Relaxed structures from a DFT study of gaseous ZnMe2(NHMe2); name: (dimethylamine)dimethylzinc

They can include metastable forms and fragments. An ion may have rearranged or come apart. Learned potentials proposed many of the starting structures.

The neutral form of ZnMe2(NHMe2) (4 C, 13 H, 1 N and 1 Zn atoms, singlet), relaxed in ωB97X-D3(BJ):
19
pbc="F F F"
Zn -0.566 -1.132 0.403
C -2.2 -0.159 0.923
H -2.493 0.59 0.165
H -2.055 0.391 1.871
H -3.067 -0.824 1.069
C 0.66 -2.634 0.032
H 1.048 -2.59 -1.003
H 0.196 -3.626 0.159
H 1.54 -2.604 0.7
C 0.705 1.763 0.685
N 0.815 0.598 -0.192
C 0.493 0.903 -1.587
H 1.339 2.607 0.356
H 0.99 1.482 1.71
H -0.342 2.096 0.706
H 1.751 0.211 -0.141
H 0.629 0.002 -2.202
H -0.562 1.209 -1.652
H 1.117 1.717 -2.002

The cation of ZnMe2(NHMe2) (4 C, 13 H, 1 N and 1 Zn atoms, charge +1, doublet), relaxed in ωB97X-D3(BJ):
19
pbc="F F F"
Zn 0.161 -0.942 0.108
C -1.958 -0.544 0.764
H -2.245 0.163 -0.025
H -1.735 -0.128 1.755
H -2.439 -1.525 0.744
C 0.253 -2.888 0.213
H 1.277 -3.207 -0.038
H -0.459 -3.326 -0.501
H 0 -3.214 1.232
C 0.701 1.866 0.775
N 0.955 0.868 -0.297
C 0.497 1.356 -1.626
H 1.191 2.823 0.538
H 1.089 1.491 1.733
H -0.38 2.036 0.863
H 1.964 0.736 -0.356
H 0.758 0.624 -2.403
H -0.594 1.49 -1.607
H 0.965 2.322 -1.869

The neutral form of ZnMe(NHMe2) (3 C, 10 H, 1 N and 1 Zn atoms, doublet), relaxed in ωB97X-D3(BJ):
15
pbc="F F F"
Zn -0.877 -1.533 0.803
C -1.542 -1.444 -1.096
H -0.789 -1.863 -1.788
H -2.471 -2.021 -1.229
H -1.744 -0.404 -1.412
C -0.146 1.45 0.91
N 0.601 0.19 0.922
C 1.556 0.084 -0.184
H -0.754 1.496 -0.006
H -0.825 1.484 1.776
H 0.515 2.335 0.937
H 1.087 0.092 1.807
H 2.102 -0.868 -0.11
H 2.285 0.915 -0.196
H 1.001 0.087 -1.134

The cation of ZnMe(NHMe2) (3 C, 10 H, 1 N and 1 Zn atoms, charge +1, singlet), relaxed in ωB97X-D3(BJ):
15
pbc="F F F"
Zn -0.731 -0.844 -0.265
C -1.989 -1.904 -1.242
H -1.459 -2.548 -1.96
H -2.562 -2.537 -0.548
H -2.685 -1.252 -1.79
C 0.015 1.639 0.967
N 0.568 0.275 0.714
C 1.874 0.334 -0.008
H -0.201 2.127 0.006
H -0.912 1.561 1.553
H 0.744 2.249 1.52
H 0.744 -0.154 1.623
H 2.283 -0.68 -0.121
H 2.591 0.953 0.552
H 1.72 0.779 -1.001

The anion of ZnMe(NHMe2) (3 C, 10 H, 1 N and 1 Zn atoms, charge -1, singlet), relaxed in ωB97X-D3(BJ):
15
pbc="F F F"
Zn -2.056 -1.245 0.879
C -0.652 -2.49 -0.18
H 0.398 -2.342 0.151
H -0.906 -3.557 -0.008
H -0.687 -2.313 -1.276
C 1.021 1.11 1.076
N -0.084 1.671 0.314
C -0.024 1.298 -1.092
H 1.971 1.573 0.752
H 0.884 1.332 2.146
H 1.12 0.01 0.964
H -0.957 1.316 0.705
H -0.932 1.65 -1.607
H 0.058 0.204 -1.255
H 0.847 1.783 -1.569
